Relaxed structures from a DFT study of Ar on Al's site at the 1/2⟨110⟩ edge dislocation in Al (Fm-3m)

They can include metastable forms and reference structures, such as a clean host or a free molecule. Learned potentials proposed many of the starting structures, and made any amorphous part.

The defect in the perfect supercell (Al287Ar), relaxed in PBEsol with the first 48 atoms held:
288
Lattice="22.7141 0 0 11.357 20.8642 0 0 0 9.8355" pbc="T T T"
Al 5.679 6.955 0
Al 8.518 6.955 0
Al 11.357 6.955 0
Al 14.196 6.955 0
Al 9.937 2.318 0.82
Al 18.455 9.273 0.82
Al 21.294 9.273 0.82
Al 24.134 9.273 0.82
Al 21.294 16.228 0.82
Al 8.518 4.637 1.639
Al 11.357 4.637 1.639
Al 19.875 11.591 1.639
Al 22.714 11.591 1.639
Al 9.937 0 2.459
Al 7.098 6.955 2.459
Al 9.937 6.955 2.459
Al 12.777 6.955 2.459
Al 21.294 13.91 2.459
Al 17.036 9.273 3.279
Al 19.875 9.273 3.279
Al 22.714 9.273 3.279
Al 25.553 9.273 3.279
Al 9.937 4.637 4.098
Al 21.294 11.591 4.098
Al 5.679 6.955 4.918
Al 8.518 6.955 4.918
Al 11.357 6.955 4.918
Al 14.196 6.955 4.918
Al 9.937 2.318 5.737
Al 18.455 9.273 5.737
Al 21.294 9.273 5.737
Al 24.134 9.273 5.737
Al 21.294 16.228 5.737
Al 8.518 4.637 6.557
Al 11.357 4.637 6.557
Al 19.875 11.591 6.557
Al 22.714 11.591 6.557
Al 9.937 0 7.377
Al 7.098 6.955 7.377
Al 9.937 6.955 7.377
Al 12.777 6.955 7.377
Al 21.294 13.91 7.377
Al 17.036 9.273 8.196
Al 19.875 9.273 8.196
Al 22.714 9.273 8.196
Al 25.553 9.273 8.196
Al 9.937 4.637 9.016
Al 21.294 11.591 9.016
Al 2.884 0.022 0.006
Al 11.349 0.004 0.002
Al 14.18 0.004 0.001
Al 16.99 0.02 0.011
Al 0.068 0.102 0.032
Al 19.812 0.103 0.029
Al 17.031 6.961 0
Al 19.875 6.961 0.002
Al 22.717 6.96 0
Al 8.507 13.86 0.009
Al 11.364 13.86 0.009
Al 14.197 13.905 0.003
Al 22.71 13.909 0
Al 25.544 13.905 0.003
Al 28.386 13.908 0.006
Al 1.441 2.349 0.827
Al 4.271 2.333 0.822
Al 7.103 2.322 0.82
Al 12.769 2.32 0.823
Al 15.606 2.329 0.823
Al 18.439 2.352 0.828
Al 21.298 2.367 0.828
Al 7.096 9.267 0.821
Al 9.935 9.269 0.823
Al 12.776 9.268 0.824
Al 15.615 9.271 0.821
Al 26.973 9.273 0.82
Al 12.757 16.243 0.811
Al 15.621 16.226 0.812
Al 18.463 16.225 0.817
Al 24.125 16.224 0.821
Al 26.962 16.221 0.82
Al 29.827 16.235 0.811
Al 9.937 16.122 0.893
Al 5.687 4.642 1.641
Al 14.188 4.644 1.64
Al 2.85 4.653 1.644
Al 17.028 4.652 1.644
Al 19.872 4.652 1.642
Al 22.72 4.651 1.641
Al 8.513 11.578 1.649
Al 11.355 11.579 1.65
Al 14.197 11.587 1.642
Al 17.039 11.588 1.638
Al 25.548 11.588 1.639
Al 28.389 11.585 1.642
Al 17.057 18.543 1.635
Al 19.883 18.546 1.639
Al 22.705 18.544 1.639
Al 25.531 18.546 1.64
Al 14.249 18.55 1.648
Al 11.43 18.546 1.733
Al 28.338 18.55 1.65
Al 31.163 18.541 1.735
Al 32.656 20.847 2.409
Al 1.462 0.022 2.474
Al 4.285 0.014 2.468
Al 7.108 -0.001 2.456
Al 12.768 0.004 2.462
Al 15.589 0.012 2.472
Al 18.415 0.021 2.477
Al 4.262 6.96 2.459
Al 15.613 6.958 2.462
Al 18.457 6.961 2.461
Al 21.294 6.961 2.458
Al 24.137 6.964 2.46
Al 9.934 13.88 2.481
Al 12.777 13.906 2.454
Al 15.621 13.906 2.454
Al 18.458 13.908 2.459
Al 24.13 13.907 2.462
Al 26.966 13.904 2.46
Al 29.805 13.903 2.46
Al 2.851 2.336 3.282
Al 5.686 2.327 3.279
Al 8.521 2.321 3.279
Al 11.355 2.321 3.279
Al 14.191 2.325 3.278
Al 17.027 2.333 3.284
Al 19.877 2.33 3.273
Al 22.717 2.328 3.271
Al 5.679 9.272 3.278
Al 8.514 9.265 3.28
Al 11.358 9.266 3.283
Al 14.196 9.271 3.28
Al 11.362 16.211 3.316
Al 14.204 16.222 3.261
Al 17.046 16.226 3.276
Al 19.876 16.226 3.277
Al 22.71 16.226 3.28
Al 25.541 16.225 3.278
Al 28.382 16.221 3.269
Al 31.223 16.206 3.322
Al 4.266 4.643 4.101
Al 7.103 4.64 4.1
Al 12.772 4.641 4.1
Al 15.611 4.643 4.102
Al 18.455 4.641 4.1
Al 24.138 4.643 4.099
Al 21.297 4.657 4.09
Al 7.094 11.585 4.098
Al 9.934 11.571 4.107
Al 12.776 11.586 4.096
Al 15.621 11.584 4.094
Al 18.46 11.587 4.096
Al 24.128 11.589 4.096
Al 26.966 11.585 4.096
Al 12.815 18.548 4.094
Al 15.635 18.543 4.094
Al 18.464 18.545 4.094
Al 21.294 18.546 4.098
Al 24.124 18.548 4.103
Al 26.954 18.55 4.103
Al 29.773 18.544 4.102
Al 32.651 18.546 4.098
Al 2.849 0.007 4.927
Al 5.69 0.004 4.918
Al 8.521 0.002 4.916
Al 11.355 0.002 4.919
Al 14.185 0.003 4.92
Al 17.027 0.006 4.936
Al 19.869 0.017 4.88
Al 22.722 0.022 4.875
Al 17.036 6.957 4.916
Al 19.874 6.961 4.913
Al 22.718 6.963 4.916
Al 25.553 6.956 4.919
Al 8.514 13.9 4.925
Al 11.354 13.898 4.923
Al 14.204 13.895 4.912
Al 17.041 13.903 4.918
Al 19.876 13.907 4.917
Al 22.71 13.907 4.917
Al 25.545 13.901 4.917
Al 28.381 13.892 4.914
Al 1.426 2.325 5.736
Al 4.265 2.324 5.737
Al 7.102 2.321 5.735
Al 12.773 2.32 5.737
Al 15.611 2.322 5.742
Al 18.455 2.321 5.743
Al 21.297 2.348 5.715
Al 7.095 9.264 5.737
Al 9.938 9.267 5.738
Al 12.775 9.267 5.736
Al 15.619 9.271 5.734
Al 26.97 9.268 5.737
Al 12.817 16.207 5.719
Al 15.642 16.216 5.725
Al 18.463 16.224 5.735
Al 24.123 16.229 5.741
Al 26.946 16.214 5.729
Al 29.77 16.206 5.723
Al 9.933 16.245 5.787
Al 19.877 4.649 6.547
Al 22.718 4.65 6.548
Al 14.25 18.543 6.546
Al 28.339 18.542 6.549
Al 31.158 18.546 6.464
Al 11.426 18.551 6.462
Al 2.843 4.643 6.554
Al 5.683 4.64 6.557
Al 14.193 4.64 6.558
Al 17.034 4.641 6.554
Al 8.511 11.577 6.556
Al 11.36 11.576 6.555
Al 14.204 11.576 6.552
Al 17.044 11.584 6.556
Al 25.545 11.586 6.555
Al 28.381 11.575 6.553
Al 17.057 18.546 6.556
Al 19.884 18.548 6.557
Al 22.705 18.546 6.558
Al 25.532 18.55 6.562
Al 21.294 0.107 7.303
Al 4.269 0.007 7.376
Al 7.107 0.004 7.375
Al 12.768 0.003 7.38
Al 15.61 0.003 7.384
Al 4.259 6.955 7.377
Al 15.617 6.957 7.375
Al 18.456 6.96 7.372
Al 21.297 6.959 7.373
Al 24.136 6.961 7.375
Al 9.934 13.861 7.369
Al 12.792 13.876 7.369
Al 15.625 13.898 7.374
Al 18.462 13.908 7.374
Al 24.128 13.906 7.377
Al 26.961 13.895 7.374
Al 29.791 13.879 7.369
Al 29.832 20.849 7.385
Al 12.761 20.857 7.386
Al 2.845 2.32 8.19
Al 5.687 2.323 8.193
Al 8.522 2.319 8.196
Al 11.353 2.321 8.2
Al 14.188 2.324 8.199
Al 17.035 2.323 8.194
Al 19.867 2.369 8.188
Al 22.724 2.368 8.188
Al 5.675 9.267 8.198
Al 8.515 9.269 8.196
Al 11.357 9.267 8.195
Al 14.201 9.267 8.196
Al 11.419 16.125 8.168
Al 31.163 16.126 8.164
Al 14.242 16.208 8.185
Al 17.052 16.224 8.195
Al 19.882 16.224 8.195
Al 22.708 16.225 8.2
Al 25.535 16.226 8.202
Al 28.347 16.206 8.191
Al 4.265 4.639 9.015
Al 7.102 4.637 9.018
Al 12.774 4.639 9.015
Al 15.612 4.64 9.014
Al 18.45 4.651 9.016
Al 21.299 4.665 9.012
Al 24.14 4.65 9.016
Al 7.091 11.578 9.016
Al 9.933 11.564 9.02
Al 12.782 11.578 9.016
Al 15.62 11.588 9.018
Al 18.458 11.589 9.016
Al 24.129 11.59 9.014
Al 26.967 11.589 9.017
Al 15.655 18.547 9.015
Al 18.473 18.544 9.012
Al 21.294 18.546 9.016
Al 24.116 18.548 9.019
Al 26.933 18.545 9.017
Al 29.685 18.541 9.014
Ar 32.651 18.546 9.015
Al 12.903 18.55 9.018
Al 5.696 0.003 9.83
Al 8.523 0.003 9.832
Al 25.557 6.962 9.833
Al 17.043 13.904 9.832
Al 19.878 13.907 9.832
